Relaxed structures: Ta2NiAl3

In Ta2NiAl3, every Ta atom was replaced by Ti, Nb, Mo or W. Each began in the structure of Ta2NiAl3, and the atoms and the lattice relaxed within its symmetry.

Ta2NiAl3 (R-3m), relaxed in LDA (VASP):
{"group": "R-3m", "cell": {"a": 5.038, "c": 11.63}, "sites": [["Al", "9d", 0, 0.5, 0.5], ["Ni", "3a", 0, 0, 0], ["Ta", "6c", 0, 0, 0.3779]]}

Ta2NiAl3 (R-3m), relaxed in MS-B86bl (VASP):
{"group": "R-3m", "cell": {"a": 5.096, "c": 11.75}, "sites": [["Al", "9d", 0, 0.5, 0.5], ["Ni", "3a", 0, 0, 0], ["Ta", "6c", 0, 0, 0.3782]]}

Ta2NiAl3 (R-3m), relaxed in r2SCAN+rVV10 (our DFT code):
{"group": "R-3m", "cell": {"a": 5.066, "c": 11.758}, "sites": [["Al", "9d", 0, 0.5, 0.5], ["Ni", "3a", 0, 0, 0], ["Ta", "6c", 0, 0, 0.3776]]}

Ti2NiAl3 (R-3m), relaxed in LDA (VASP):
{"group": "R-3m", "cell": {"a": 5.051, "c": 11.554}, "sites": [["Al", "9d", 0, 0.5, 0.5], ["Ni", "3a", 0, 0, 0], ["Ti", "6c", 0, 0, 0.3756]]}

Ti2NiAl3 (R-3m), relaxed in MS-B86bl (VASP):
{"group": "R-3m", "cell": {"a": 5.128, "c": 11.793}, "sites": [["Al", "9d", 0, 0.5, 0.5], ["Ni", "3a", 0, 0, 0], ["Ti", "6c", 0, 0, 0.375]]}

Ti2NiAl3 (R-3m), relaxed in r2SCAN+rVV10 (our DFT code):
{"group": "R-3m", "cell": {"a": 5.087, "c": 11.746}, "sites": [["Al", "9d", 0, 0.5, 0.5], ["Ni", "3a", 0, 0, 0], ["Ti", "6c", 0, 0, 0.3751]]}

Nb2NiAl3 (R-3m), relaxed in LDA (VASP):
{"group": "R-3m", "cell": {"a": 5.076, "c": 11.604}, "sites": [["Al", "9d", 0, 0.5, 0.5], ["Nb", "6c", 0, 0, 0.3788], ["Ni", "3a", 0, 0, 0]]}

Nb2NiAl3 (R-3m), relaxed in MS-B86bl (VASP):
{"group": "R-3m", "cell": {"a": 5.129, "c": 11.759}, "sites": [["Al", "9d", 0, 0.5, 0.5], ["Nb", "6c", 0, 0, 0.3788], ["Ni", "3a", 0, 0, 0]]}

Nb2NiAl3 (R-3m), relaxed in r2SCAN+rVV10 (our DFT code):
{"group": "R-3m", "cell": {"a": 5.102, "c": 11.76}, "sites": [["Al", "9d", 0, 0.5, 0.5], ["Nb", "6c", 0, 0, 0.3784], ["Ni", "3a", 0, 0, 0]]}

Mo2NiAl3 (R-3m), relaxed in PBEsol (our DFT code):
{"group": "R-3m", "cell": {"a": 5.006, "c": 11.29}, "sites": [["Al", "9d", 0, 0.5, 0.5], ["Mo", "6c", 0, 0, 0.3794], ["Ni", "3a", 0, 0, 0]]}

Mo2NiAl3 (R-3m), relaxed in LDA (VASP):
{"group": "R-3m", "cell": {"a": 4.975, "c": 11.204}, "sites": [["Al", "9d", 0, 0.5, 0.5], ["Mo", "6c", 0, 0, 0.3792], ["Ni", "3a", 0, 0, 0]]}

Mo2NiAl3 (R-3m), relaxed in MS-B86bl (VASP):
{"group": "R-3m", "cell": {"a": 5.035, "c": 11.339}, "sites": [["Al", "9d", 0, 0.5, 0.5], ["Mo", "6c", 0, 0, 0.3797], ["Ni", "3a", 0, 0, 0]]}

Mo2NiAl3 (R-3m), relaxed in r2SCAN+rVV10 (our DFT code):
{"group": "R-3m", "cell": {"a": 5.007, "c": 11.318}, "sites": [["Al", "9d", 0, 0.5, 0.5], ["Mo", "6c", 0, 0, 0.3796], ["Ni", "3a", 0, 0, 0]]}

Mo2NiAl3 (R-3m), relaxed in HSE06 (our DFT code):
{"group": "R-3m", "cell": {"a": 5.014, "c": 11.268}, "sites": [["Al", "9d", 0, 0.5, 0.5], ["Mo", "6c", 0, 0, 0.3822], ["Ni", "3a", 0, 0, 0]]}

W2NiAl3 (R-3m), relaxed in LDA (VASP):
{"group": "R-3m", "cell": {"a": 4.951, "c": 11.235}, "sites": [["Al", "9d", 0, 0.5, 0.5], ["Ni", "3a", 0, 0, 0], ["W", "6c", 0, 0, 0.3786]]}

W2NiAl3 (R-3m), relaxed in MS-B86bl (VASP):
{"group": "R-3m", "cell": {"a": 5.005, "c": 11.354}, "sites": [["Al", "9d", 0, 0.5, 0.5], ["Ni", "3a", 0, 0, 0], ["W", "6c", 0, 0, 0.3787]]}

W2NiAl3 (R-3m), relaxed in r2SCAN+rVV10 (our DFT code):
{"group": "R-3m", "cell": {"a": 4.978, "c": 11.339}, "sites": [["Al", "9d", 0, 0.5, 0.5], ["Ni", "3a", 0, 0, 0], ["W", "6c", 0, 0, 0.3787]]}

W2NiAl3 (R-3m), relaxed in HSE06 (our DFT code):
{"group": "R-3m", "cell": {"a": 4.991, "c": 11.314}, "sites": [["Al", "9d", 0, 0.5, 0.5], ["Ni", "3a", 0, 0, 0], ["W", "6c", 0, 0, 0.3804]]}

W2NiAl3 (R-3m), held on the lattice of Ta2NiAl3, relaxed in r2SCAN (our DFT code):
{"group": "R-3m", "cell": {"a": 5.078, "c": 11.777}, "sites": [["Al", "9d", 0, 0.5, 0.5], ["Ni", "3a", 0, 0, 0], ["W", "6c", 0, 0, 0.3805]]}

W2NiAl3 (R-3m), held on the lattice of Ta2NiAl3, relaxed in PBEsol (our DFT code):
{"group": "R-3m", "cell": {"a": 5.067, "c": 11.724}, "sites": [["Al", "9d", 0, 0.5, 0.5], ["Ni", "3a", 0, 0, 0], ["W", "6c", 0, 0, 0.38]]}

W2NiAl3 (R-3m), held on the lattice of Ta2NiAl3, relaxed in LDA (VASP):
{"group": "R-3m", "cell": {"a": 5.038, "c": 11.631}, "sites": [["Al", "9d", 0, 0.5, 0.5], ["Ni", "3a", 0, 0, 0], ["W", "6c", 0, 0, 0.3802]]}

W2NiAl3 (R-3m), held on the lattice of Ta2NiAl3, relaxed in MS-B86bl (VASP):
{"group": "R-3m", "cell": {"a": 5.096, "c": 11.75}, "sites": [["Al", "9d", 0, 0.5, 0.5], ["Ni", "3a", 0, 0, 0], ["W", "6c", 0, 0, 0.3805]]}

W2NiAl3 (R-3m), held on the lattice of Ta2NiAl3, relaxed in r2SCAN+rVV10 (our DFT code):
{"group": "R-3m", "cell": {"a": 5.066, "c": 11.758}, "sites": [["Al", "9d", 0, 0.5, 0.5], ["Ni", "3a", 0, 0, 0], ["W", "6c", 0, 0, 0.3802]]}

W2NiAl3 (R-3m), held on the lattice of Ta2NiAl3, relaxed in HSE06 (our DFT code):
{"group": "R-3m", "cell": {"a": 5.081, "c": 11.763}, "sites": [["Al", "9d", 0, 0.5, 0.5], ["Ni", "3a", 0, 0, 0], ["W", "6c", 0, 0, 0.3827]]}
